Relaxed surfaces of CsRbNi18In16Sb4 (R3m)

Miller indices refer to the conventional cell with roughly a = 5.3 Å, c = 95.2 Å. A slab's termination, or an adsorbate's site, needn't be the most stable one. Unless it was free, the lattice is the bulk crystal's, which may come from another functional.

A (01-15) slab (3 Cs, 48 In, 54 Ni, 3 Rb and 12 Sb atoms), relaxed in r2SCAN+rVV10 with the first 40 atoms held:
120
Lattice="5.2504 0 0 2.6252 32.6236 0 0 0 29.1967" pbc="T T F"
In 5.25 2.763 12.645
In 2.625 9.153 12.613
Ni 5.25 9.41 12.674
Ni 1.312 0.501 12.883
Ni 3.938 0.501 12.883
Sb 5.25 17.706 13.097
Ni 5.25 24.246 13.101
In 2.625 24.273 13.107
In 5.25 30.865 13.123
In 5.25 6.935 13.641
Cs 2.625 13.443 13.637
Ni 1.313 4.681 13.882
Ni 3.937 4.681 13.882
In 2.625 2.409 14.118
In 5.25 21.815 14.078
In 2.625 28.43 14.1
Ni 5.25 28.426 14.098
Ni 3.94 19.517 14.307
Ni 6.561 19.517 14.307
Sb 5.25 11.032 14.62
Sb 2.625 17.371 14.575
Ni 1.312 8.882 14.885
Ni 3.938 8.882 14.885
In 2.625 6.585 15.116
In 5.25 25.99 15.076
In 2.625 32.593 15.094
Ni 5.25 32.596 15.096
Ni 3.938 23.718 15.312
Ni 6.562 23.718 15.312
Rb 5.25 15.153 15.604
In 2.625 21.463 15.553
In 5.25 4.125 16.087
Ni 2.625 4.153 16.092
Sb 2.625 10.679 16.094
In 5.25 30.159 16.071
Ni 3.937 27.898 16.311
Ni 6.564 27.898 16.311
Ni 2.625 18.988 16.522
In 2.625 25.636 16.549
In 5.25 19.257 16.584
Cs 5.25 13.372 7.348
In 5.25 9.781 8.115
In 2.625 3.747 8.302
Ni 2.625 10.174 8.319
Sb 2.625 19.407 8.279
Ni 1.337 1.51 8.675
Ni 3.914 1.51 8.675
In 5.25 25.302 8.738
In 2.625 31.853 8.681
Ni 2.625 25.209 8.908
In 2.625 7.802 8.976
Ni 1.368 5.644 9.616
Ni 3.883 5.644 9.616
In 2.625 22.792 9.591
In 5.25 3.462 9.653
In 5.25 29.558 9.686
Sb 2.625 12.104 9.815
Sb 5.25 18.542 9.773
Ni 2.625 29.613 9.821
Ni 3.92 20.622 10.01
Ni 6.58 20.622 10.01
Ni 1.333 9.914 10.476
Ni 3.918 9.914 10.476
In 2.625 27.148 10.494
In 5.25 7.653 10.645
Ni 5.25 1.008 10.681
Rb 2.625 16.25 10.729
In 2.625 0.932 10.752
Ni 3.912 24.79 10.917
Ni 6.588 24.79 10.917
In 5.25 22.537 11.125
Sb 5.25 11.782 11.481
Ni 5.25 5.206 11.656
In 2.625 5.155 11.758
In 2.625 31.224 11.754
Ni 3.938 28.939 11.911
Ni 6.563 28.939 11.911
Ni 5.25 19.989 12.095
In 5.25 26.683 12.119
In 2.625 20.267 12.194
In 5.25 8.138 17.002
In 2.625 1.714 17.073
Ni 2.625 8.401 17.101
Ni 3.938 32.082 17.283
Ni 6.563 32.082 17.283
In 5.25 23.25 17.436
In 2.625 29.798 17.44
Ni 2.625 23.2 17.536
Sb 2.625 16.618 17.726
In 2.625 5.849 18.066
Ni 1.287 3.601 18.277
Ni 3.964 3.601 18.277
In 5.25 27.471 18.442
Cs 5.25 12.318 18.519
In 2.625 20.761 18.542
Ni 2.625 27.395 18.514
In 5.25 1.247 18.696
Ni 3.957 18.499 18.72
Ni 6.544 18.499 18.72
Ni 1.294 7.754 19.18
Ni 3.956 7.754 19.18
Sb 2.625 9.825 19.432
Sb 5.25 16.325 19.41
Ni 2.625 31.409 19.373
In 2.625 24.95 19.541
In 5.25 31.463 19.508
In 5.25 5.589 19.603
Ni 3.99 22.771 19.579
Ni 6.51 22.771 19.579
In 5.25 20.624 20.223
Ni 5.25 3.176 20.289
In 2.625 3.084 20.456
Ni 3.963 26.899 20.522
Ni 6.537 26.899 20.522
In 2.625 29.175 20.517
Sb 5.25 8.94 20.927
Ni 5.25 18.262 20.891
In 5.25 24.663 20.896
In 2.625 18.727 21.082
Rb 2.625 15.356 21.851

A (02-21) slab (5 Cs, 80 In, 90 Ni, 5 Rb and 20 Sb atoms), relaxed in r2SCAN+rVV10 with the first 80 atoms held:
200
Lattice="5.2504 0 0 -2.6252 63.4805 0 0 0 28.6544" pbc="T T F"
In 2.625 23.038 12.079
In 2.625 27.327 12.181
In 2.625 31.615 12.284
In 2.625 35.899 12.386
In 2.625 40.191 12.489
Sb 2.625 44.4 12.589
Sb 2.625 50.536 12.736
In 2.625 54.76 12.837
In 2.625 59.051 12.939
In 2.625 63.335 13.041
In 0 4.142 13.144
In 0 8.43 13.246
Sb 0 12.642 13.347
Rb 0 16.877 13.448
Ni 2.625 20.819 13.545
In 0 21.096 13.549
Ni -1.315 52.56 13.541
Ni 1.315 52.56 13.541
Ni 2.625 25.138 13.646
In 0 25.166 13.646
Ni -1.313 56.879 13.645
Ni 1.313 56.879 13.645
In 0 29.438 13.748
Ni 2.625 29.435 13.747
Ni -1.312 61.175 13.748
Ni 1.312 61.175 13.748
Ni 1.312 1.981 13.85
Ni 3.938 1.981 13.85
In 0 33.717 13.85
Ni 2.625 33.721 13.851
Ni 1.313 6.277 13.953
Ni 3.937 6.277 13.953
In 0 37.989 13.952
Ni 2.625 38.017 13.952
In 0 42.071 14.05
Ni 1.312 10.594 14.056
Ni 3.938 10.594 14.056
Ni 2.625 42.335 14.056
Cs 0 46.48 14.155
Sb 0 50.517 14.251
In 0 54.724 14.352
In 0 59.013 14.454
In 0 63.301 14.557
In 2.625 4.104 14.659
In 2.625 8.397 14.761
Sb 2.625 12.605 14.862
Sb 2.625 18.742 15.009
In 2.625 22.965 15.109
In 2.625 27.257 15.212
In 2.625 31.541 15.314
In 2.625 35.828 15.417
In 2.625 40.116 15.519
Sb 2.625 44.328 15.62
Rb 2.625 48.563 15.721
Ni 1.315 20.765 15.814
Ni 3.936 20.765 15.814
Ni 0 52.505 15.817
In 2.625 52.782 15.821
Ni 1.313 25.084 15.918
Ni 3.937 25.084 15.918
Ni 0 56.824 15.919
In 2.625 56.852 15.919
Ni 1.312 29.38 16.021
Ni 3.938 29.38 16.021
Ni 0 61.121 16.02
In 2.625 61.124 16.021
In 0 1.923 16.123
Ni 2.625 1.926 16.124
Ni -1.313 33.667 16.123
Ni 1.313 33.667 16.123
In 0 6.194 16.225
Ni 2.625 6.223 16.225
Ni -1.312 37.963 16.226
Ni 1.312 37.963 16.226
In 0 10.276 16.322
Ni 2.625 10.54 16.329
Ni -1.313 42.28 16.329
Ni 1.313 42.28 16.329
Cs 0 14.685 16.428
Sb 0 18.723 16.524
Sb 0 51.302 7.605
Cs 2.625 45.303 8.107
Sb 2.625 12.156 8.244
In 0 54.943 8.389
In 0 59.18 8.532
In 0 63.448 8.624
In 2.625 4.239 8.74
In 2.625 8.498 8.816
Ni -1.289 52.791 9.097
Ni 1.289 52.791 9.097
Cs 2.625 15.951 9.153
Ni -1.266 57.025 9.248
Ni 1.266 57.025 9.248
In 2.625 29.521 9.261
In 2.625 33.828 9.347
Sb 2.625 50.712 9.265
Ni -1.262 61.292 9.358
Ni 1.262 61.292 9.358
Ni 1.362 2.085 9.459
Ni 3.888 2.085 9.459
Ni 0 29.454 9.46
Ni 0 33.82 9.51
In 2.625 38.098 9.454
In 2.625 41.922 9.516
Ni 1.359 6.362 9.554
Ni 3.892 6.362 9.554
Ni 1.316 10.615 9.618
Ni 3.934 10.615 9.618
Ni 0 38.118 9.608
Ni 0 42.364 9.608
In 2.625 54.878 9.768
In 2.625 59.136 9.844
In 2.625 63.415 9.943
In 0 4.217 10.044
Sb 0 12.701 10.026
Sb 0 19.299 9.989
In 0 8.48 10.172
In 0 27.226 10.63
In 0 23.114 10.652
In 0 31.635 10.709
Rb 0 48.728 10.717
In 0 35.945 10.818
Sb 0 44.464 10.804
In 0 40.25 10.903
Ni 1.286 20.948 11.329
Ni 3.965 20.948 11.329
Ni 2.625 52.571 11.272
In 0 52.866 11.313
Ni 2.625 56.958 11.381
Ni 1.303 25.192 11.484
Ni 3.947 25.192 11.484
Ni 1.302 29.467 11.512
Ni 3.949 29.467 11.512
In 0 56.978 11.455
Ni 2.625 61.233 11.458
Ni 0 2.039 11.561
Ni -1.302 33.77 11.611
Ni 1.302 33.77 11.611
In 0 61.237 11.564
In 2.625 2.03 11.666
Ni 0 6.308 11.682
Sb 2.625 18.885 11.684
Ni -1.308 38.064 11.722
Ni 1.308 38.064 11.722
In 2.625 6.289 11.759
In 2.625 10.466 11.819
Ni 0 10.676 11.805
Ni -1.302 42.418 11.82
Ni 1.302 42.418 11.82
In 0 22.886 16.762
In 0 27.208 16.794
In 0 31.505 16.879
In 0 35.794 16.994
In 0 40.107 17.166
Sb 0 44.294 17.33
In 0 54.648 17.382
Sb 0 50.41 17.463
In 0 58.966 17.509
In 0 63.235 17.654
In 2.625 4.042 17.755
In 2.625 8.287 17.864
Ni 0 20.704 17.974
Ni 0 25.04 18.017
In 2.625 21.172 18.117
Ni 0 29.329 18.109
Ni -1.331 52.448 18.064
Ni 1.331 52.448 18.064
Ni -1.32 56.814 18.148
Ni 1.32 56.814 18.148
Sb 2.625 12.481 18.217
In 2.625 25.066 18.191
Ni 0 33.615 18.216
Ni -1.344 61.095 18.183
Ni 1.344 61.095 18.183
Ni 1.29 1.883 18.291
Ni 3.96 1.883 18.291
In 2.625 29.308 18.286
Ni 0 37.901 18.324
Ni 1.276 6.147 18.405
Ni 3.974 6.147 18.405
In 2.625 33.609 18.386
Ni 1.301 10.392 18.522
Ni 3.949 10.392 18.522
In 2.625 37.889 18.486
Ni 0 42.19 18.517
In 2.625 41.9 18.651
In 2.625 54.646 18.971
In 2.625 63.22 18.992
In 0 3.986 19.098
Rb 2.625 17.826 19.089
In 2.625 59.051 19.064
In 0 8.244 19.246
Sb 2.625 50.41 19.157
Cs 2.625 45.856 19.416
Sb 0 11.947 19.912
Ni 2.625 56.832 20.223
Ni 2.625 52.549 20.292
In 0 53.142 20.33
In 0 56.814 20.4
Rb 0 50.121 21.798

A (10-11) slab (3 Cs, 48 In, 54 Ni, 3 Rb and 12 Sb atoms), relaxed in r2SCAN+rVV10 with the first 43 atoms held:
120
Lattice="5.2504 0 0 -2.6252 31.7674 0 0 0 29.8074" pbc="T T F"
Cs 2.625 15.107 12.534
In 2.625 10.701 12.744
Ni 0 10.965 12.732
In 2.625 6.623 12.939
Ni 0 6.651 12.937
Ni 0 2.359 13.143
In 2.625 2.355 13.143
In 0 29.847 13.347
Ni 2.625 29.843 13.347
In 0 25.578 13.551
Ni 2.625 25.551 13.553
In 0 21.512 13.745
Ni 2.625 21.236 13.761
Rb 0 17.297 13.947
Sb 0 13.065 14.149
In 0 8.857 14.35
In 0 4.573 14.554
In 0 0.289 14.759
Ni 1.312 11.073 15.003
Ni 3.938 11.073 15.003
In 2.625 27.776 14.963
Ni 1.313 6.76 15.209
Ni 3.937 6.76 15.209
In 2.625 23.488 15.168
Ni 1.312 2.467 15.413
Ni 3.938 2.467 15.413
Sb 2.625 19.268 15.37
Ni -1.312 29.952 15.619
Ni 1.312 29.952 15.619
Sb 2.625 13.137 15.663
Ni -1.313 25.659 15.823
Ni 1.313 25.659 15.823
In 2.625 8.932 15.864
Ni -1.315 21.344 16.028
Ni 1.315 21.344 16.028
In 2.625 4.643 16.068
In 2.625 0.363 16.273
In 0 27.846 16.477
In 0 23.56 16.682
Sb 0 19.358 16.883
Cs 0 15.324 17.076
In 0 10.918 17.286
Ni 2.625 11.182 17.274
In 0 10.445 8.167
Ni 2.625 10.618 8.289
Rb 2.625 17.821 8.313
In 0 6.441 8.447
In 0 2.133 8.648
Ni 2.625 6.453 8.598
Ni 2.625 2.147 8.811
In 2.625 29.633 8.853
Ni 0 29.633 9.017
In 2.625 25.361 9.062
In 2.625 21.431 9.182
Ni 0 25.346 9.21
Sb 2.625 12.814 9.279
Ni 0 21.068 9.307
In 2.625 8.65 9.764
In 2.625 4.368 9.955
In 2.625 0.068 10.195
In 0 27.539 10.383
Ni 1.329 10.88 10.492
Ni 3.922 10.88 10.492
In 0 23.229 10.525
Sb 0 19.007 10.563
Ni 1.311 6.541 10.717
Ni 3.939 6.541 10.717
Ni 1.321 2.257 10.906
Ni 3.929 2.257 10.906
Sb 0 12.947 10.964
Ni -1.307 29.728 11.114
Ni 1.307 29.728 11.114
In 0 8.747 11.31
Ni -1.308 25.433 11.325
Ni 1.308 25.433 11.325
In 0 4.425 11.539
Ni -1.293 21.095 11.524
Ni 1.293 21.095 11.524
In 0 0.146 11.745
In 2.625 27.623 11.948
In 2.625 23.305 12.124
Sb 2.625 19.094 12.209
In 0 6.84 17.401
Ni 2.625 6.863 17.484
In 0 2.574 17.595
Ni 2.625 2.581 17.695
In 2.625 30.062 17.799
Ni 0 30.065 17.899
In 2.625 25.806 18.01
Ni 0 25.788 18.091
Ni 0 21.408 18.314
In 2.625 21.718 18.255
Rb 2.625 17.812 18.936
In 2.625 9.083 18.963
Sb 2.625 13.301 19.01
In 2.625 4.797 19.16
In 2.625 0.519 19.369
Ni 1.294 11.255 19.48
Ni 3.956 11.255 19.48
Ni 1.268 6.96 19.605
Ni 3.983 6.96 19.605
In 0 28.009 19.565
Ni 1.26 2.682 19.8
Ni 3.99 2.682 19.8
In 0 23.741 19.754
Ni -1.363 30.176 20.003
Ni 1.363 30.176 20.003
Ni -1.36 25.909 20.215
Ni 1.36 25.909 20.215
In 0 9.113 20.299
Sb 0 19.591 20.427
In 0 4.855 20.462
Ni -1.343 21.667 20.483
Ni 1.343 21.667 20.483
In 0 0.582 20.681
Sb 0 12.955 20.751
In 2.625 28.083 20.875
In 2.625 23.847 21.123
Sb 2.625 20.211 22.043
Cs 2.625 15.196 22.39

A (20-25) slab (5 Cs, 80 In, 90 Ni, 5 Rb and 20 Sb atoms), relaxed in r2SCAN+rVV10 with the first 82 atoms held:
200
Lattice="5.2504 0 0 -2.6252 63.9133 0 0 0 29.9474" pbc="T T F"
Sb 0 12.341 12.705
Sb 2.625 50.499 12.728
In 2.625 22.81 12.981
Ni 1.312 29.289 12.971
Ni 3.938 29.289 12.971
In 0 35.763 12.961
In 0 61.249 12.97
Ni 2.625 61.246 12.97
In 0 8.158 13.204
Cs 2.625 46.489 13.206
Sb 2.625 18.615 13.482
Ni 1.313 25.022 13.48
Ni 3.937 25.022 13.48
In 0 31.509 13.469
In 0 57.006 13.477
Ni 2.625 56.979 13.481
In 0 3.899 13.713
Ni 1.312 10.415 13.698
Ni 3.938 10.415 13.698
In 2.625 42.109 13.729
Ni 0 42.371 13.698
Ni 1.315 20.732 13.991
Ni 3.936 20.732 13.991
In 0 27.25 13.977
Ni 2.625 52.689 13.995
In 0 52.964 13.96
Ni 1.313 6.127 14.211
Ni 3.937 6.127 14.211
Sb 2.625 12.52 14.21
Ni 0 38.083 14.209
In 2.625 38.055 14.214
In 2.625 63.553 14.222
In 0 22.99 14.486
Rb 0 48.773 14.46
Ni 1.312 1.859 14.719
Ni 3.938 1.859 14.719
In 2.625 8.34 14.709
Ni 0 33.816 14.72
In 2.625 33.813 14.72
In 2.625 59.298 14.73
Sb 0 18.812 14.985
Sb 0 44.567 14.962
In 2.625 4.076 15.218
Ni 0 29.559 15.227
In 2.625 29.562 15.228
In 2.625 55.036 15.239
Ni -1.312 61.515 15.228
Ni 1.312 61.515 15.228
Cs 0 14.802 15.464
In 0 40.384 15.462
Ni 0 25.292 15.738
In 2.625 25.319 15.734
Sb 2.625 50.841 15.74
Ni -1.313 57.248 15.737
Ni 1.313 57.248 15.737
In 0 63.735 15.726
In 0 10.422 15.987
Ni 2.625 10.684 15.956
In 0 36.125 15.97
Ni -1.312 42.641 15.955
Ni 1.312 42.641 15.955
In 2.625 21.277 16.217
Ni -1.315 52.958 16.249
Ni 1.315 52.958 16.249
In 0 59.476 16.235
Ni 0 21.002 16.252
In 0 6.368 16.471
Ni 2.625 6.396 16.467
In 0 31.866 16.479
Ni -1.313 38.353 16.468
Ni 1.313 38.353 16.468
Sb 2.625 44.746 16.467
Rb 2.625 17.086 16.717
In 0 55.216 16.744
In 0 2.125 16.978
Ni 2.625 2.129 16.978
In 0 27.611 16.987
Ni -1.312 34.085 16.977
Ni 1.312 34.085 16.977
In 2.625 40.566 16.967
Sb 2.625 12.88 17.22
Sb 0 51.038 17.242
Sb 2.625 10.876 7.578
In 2.625 7.483 8.781
Sb 0 11.731 9.146
In 2.625 3.311 9.334
Ni 1.341 9.677 9.307
Ni 3.909 9.677 9.307
Ni 1.36 5.518 9.85
Ni 3.891 5.518 9.85
In 0 62.998 9.817
Sb 2.625 43.364 9.956
In 0 7.696 10.179
In 0 33.283 10.26
In 0 58.755 10.327
Ni 1.364 1.297 10.362
Ni 3.886 1.297 10.362
Cs 2.625 13.872 10.449
Ni 2.625 33.373 10.447
In 0 3.486 10.645
In 0 29.021 10.723
In 0 54.493 10.805
Ni -1.284 60.965 10.819
Ni 1.284 60.965 10.819
Ni 2.625 29.047 10.896
Sb 0 50.572 10.918
In 2.625 39.795 11.013
Rb 0 17.76 11.072
In 2.625 63.16 11.143
In 0 24.782 11.229
Ni -1.279 56.712 11.322
Ni 1.279 56.712 11.322
Ni 0 10.183 11.428
Ni 2.625 24.761 11.399
In 2.625 35.699 11.407
In 2.625 9.865 11.516
Ni -1.33 41.992 11.524
Ni 1.33 41.992 11.524
Sb 0 44.086 11.605
In 0 21.1 11.665
In 2.625 58.907 11.653
Ni -1.307 52.447 11.827
Ni 1.307 52.447 11.827
Ni 2.625 20.536 11.887
In 2.625 31.331 11.904
Ni 0 5.81 11.972
In 2.625 5.794 12.042
Ni -1.332 37.807 12.06
Ni 1.332 37.807 12.06
In 2.625 54.659 12.146
Ni 0 1.571 12.449
In 2.625 27.05 12.398
In 0 39.992 12.401
Ni -1.322 33.567 12.495
Ni 1.322 33.567 12.495
In 2.625 1.577 12.553
In 2.625 61.793 17.395
In 0 23.314 17.488
Ni 1.321 29.82 17.45
Ni 3.93 29.82 17.45
Ni 0 61.797 17.501
In 2.625 36.328 17.552
In 2.625 8.715 17.747
Ni 1.31 25.557 17.945
Ni 3.941 25.557 17.945
In 2.625 57.582 17.907
In 2.625 32.048 18.024
Ni 0 57.562 17.979
Ni 2.625 42.841 18.07
Ni 1.303 10.963 18.174
Ni 3.948 10.963 18.174
Sb 0 19.155 18.194
In 2.625 4.436 18.254
In 0 42.382 18.278
In 2.625 53.533 18.424
Ni 1.335 21.24 18.495
Ni 3.915 21.24 18.495
In 2.625 27.78 18.537
Ni 2.625 38.619 18.549
Ni 0 53.187 18.531
Ni 1.297 6.647 18.689
Ni 3.953 6.647 18.689
In 0 38.613 18.729
In 2.625 0.199 18.802
Sb 0 13.095 18.914
Cs 0 45.928 18.899
In 2.625 23.531 19.037
Ni 2.625 34.329 19.047
Ni 1.286 2.382 19.125
Ni 3.965 2.382 19.125
In 0 34.361 19.225
In 0 59.873 19.307
In 0 8.914 19.364
Ni 2.625 30.065 19.541
Rb 2.625 49.85 19.45
Ni -1.36 62.06 19.588
Ni 1.36 62.06 19.588
In 0 30.084 19.701
In 0 4.496 19.804
In 0 55.676 19.781
Sb 2.625 19.393 19.891
In 0 0.347 20.123
Ni 2.625 25.813 20.053
Ni -1.363 57.845 20.101
Ni 1.363 57.845 20.101
In 0 25.867 20.199
Ni 0 11.177 20.373
In 2.625 10.919 20.539
In 0 22.262 20.626
Ni -1.342 53.693 20.642
Ni 1.342 53.693 20.642
In 2.625 60.052 20.62
Ni 0 6.82 20.748
Cs 2.625 14.974 20.719
Ni 2.625 21.68 20.686
Sb 0 51.647 20.841
In 2.625 6.875 20.922
In 2.625 55.885 21.186
Sb 2.625 52.566 22.414
Rb 0 19.519 22.559

A (11-20) slab (4 Cs, 64 In, 72 Ni, 4 Rb and 16 Sb atoms), relaxed in r2SCAN+rVV10 with the first 68 atoms held:
160
Lattice="9.0939 0 0 3.0313 31.7312 0 0 0 26.8851" pbc="T T F"
In 1.516 0.001 12.13
In 7.578 -0.001 12.13
In 4.547 2.141 12.13
Ni 9.093 2.144 12.13
In 1.516 4.286 12.13
In 7.578 4.288 12.13
In 4.547 6.413 12.13
Ni 9.095 6.442 12.13
In 1.516 8.58 12.13
In 7.578 8.578 12.13
In 4.547 10.496 12.13
Ni 9.094 10.76 12.13
Sb 1.516 12.79 12.13
Sb 7.578 12.79 12.13
Cs 4.547 14.907 12.13
Rb 7.578 17.027 12.13
Sb 4.547 18.945 12.13
Sb 10.61 18.928 12.13
Ni 3.029 20.97 12.13
In 7.578 21.247 12.13
In 4.547 23.153 12.13
In 10.61 23.153 12.13
Ni 3.031 25.29 12.13
In 7.578 25.318 12.13
In 4.547 27.443 12.13
In 10.61 27.445 12.13
Ni 3.032 29.588 12.13
In 7.578 29.591 12.13
Ni 2.274 2.144 13.443
Ni 6.821 2.144 13.442
Ni 2.273 6.442 13.442
Ni 6.82 6.442 13.443
Ni 2.274 10.76 13.443
Ni 6.821 10.76 13.442
Ni 5.306 20.97 13.445
Ni 9.853 20.97 13.44
Ni 5.305 25.29 13.443
Ni 9.852 25.29 13.442
Ni 5.304 29.588 13.442
Ni 9.851 29.588 13.443
In 3.031 -0.001 14.755
In 6.063 0.001 14.755
Ni 4.546 2.144 14.755
In 9.094 2.141 14.755
In 3.031 4.288 14.755
In 6.063 4.286 14.755
Ni 4.548 6.442 14.755
In 9.094 6.413 14.755
In 3.031 8.578 14.755
In 6.063 8.58 14.755
In 9.094 10.496 14.755
Ni 4.547 10.76 14.755
Sb 3.031 12.79 14.755
Sb 6.063 12.79 14.755
Cs 9.094 14.907 14.755
Rb 3.031 17.027 14.755
Sb 6.063 18.928 14.755
Sb 9.094 18.945 14.755
Ni 7.576 20.97 14.755
In 3.031 21.247 14.755
In 6.063 23.153 14.755
In 9.094 23.153 14.755
In 3.031 25.318 14.755
Ni 7.578 25.29 14.755
In 6.063 27.445 14.755
In 9.094 27.443 14.755
In 3.031 29.591 14.755
Ni 7.579 29.588 14.755
Ni 2.161 10.61 8.526
Ni 9.987 21.077 8.534
Ni 2.177 2.276 8.601
Ni 6.894 6.431 8.624
Cs 8.932 14.549 8.64
Rb 3.146 17.518 8.601
Ni 5.192 25.173 8.602
Ni 5.134 29.591 8.56
Sb 6.034 12.385 9.07
Sb 6.086 19.284 9.118
In 3.019 0.025 9.306
Sb 3.086 12.772 9.263
Sb 9.045 18.922 9.27
In 6.04 27.417 9.306
In 6.092 4.156 9.403
In 3.072 4.459 9.427
In 2.997 8.405 9.371
In 6.066 8.694 9.41
In 6.11 23.006 9.419
In 9.158 23.292 9.372
In 8.969 2.18 9.529
In 9.222 6.414 9.513
In 8.997 10.39 9.492
In 3.145 21.38 9.492
In 2.892 25.265 9.521
In 2.868 29.605 9.533
In 5.956 0.011 9.593
Ni 4.45 2.18 9.603
Ni 4.687 6.434 9.602
Ni 4.43 10.621 9.588
Ni 7.707 21.055 9.598
Ni 7.486 25.276 9.607
In 8.991 27.436 9.591
Ni 7.484 29.585 9.597
Ni 6.797 2.134 10.82
Ni 6.821 10.756 10.831
Ni 5.312 20.973 10.834
Ni 9.828 25.32 10.829
Ni 5.276 29.588 10.842
Ni 9.8 29.589 10.806
Ni 2.26 2.149 10.856
Ni 2.287 6.423 10.851
Ni 6.849 6.425 10.872
Ni 2.272 10.769 10.878
Ni 9.864 20.957 10.882
Ni 5.285 25.304 10.86
Ni 6.806 2.149 16.03
Ni 2.302 6.425 16.013
Ni 6.834 6.423 16.035
Ni 6.819 10.769 16.007
Ni 5.317 20.957 16.003
Ni 9.832 25.304 16.025
Ni 9.823 29.588 16.043
Ni 2.25 2.134 16.065
Ni 2.274 10.756 16.054
Ni 9.859 20.973 16.051
Ni 5.281 25.32 16.056
Ni 5.253 29.589 16.079
In 1.409 0.011 17.292
Ni 8.997 2.18 17.282
Ni 9.234 6.434 17.283
Ni 8.977 10.621 17.297
Ni 3.16 21.055 17.287
Ni 2.939 25.276 17.278
In 4.444 27.436 17.294
Ni 2.937 29.585 17.288
In 4.422 2.18 17.356
In 4.675 6.414 17.372
In 4.45 10.39 17.393
In 7.692 21.38 17.393
In 7.439 25.265 17.365
In 7.415 29.605 17.352
In 1.545 4.156 17.482
In 7.619 4.459 17.458
In 7.544 8.405 17.514
In 1.519 8.694 17.475
In 10.657 23.006 17.466
In 4.611 23.292 17.513
In 7.566 0.025 17.579
Sb 7.633 12.772 17.623
Sb 4.498 18.922 17.615
In 10.587 27.417 17.579
Sb 1.487 12.385 17.815
Sb 10.633 19.284 17.768
Cs 4.385 14.549 18.245
Ni 6.724 2.276 18.284
Ni 2.347 6.431 18.261
Rb 7.693 17.518 18.284
Ni 9.739 25.173 18.283
Ni 9.681 29.591 18.325
Ni 6.708 10.61 18.36
Ni 5.44 21.077 18.351
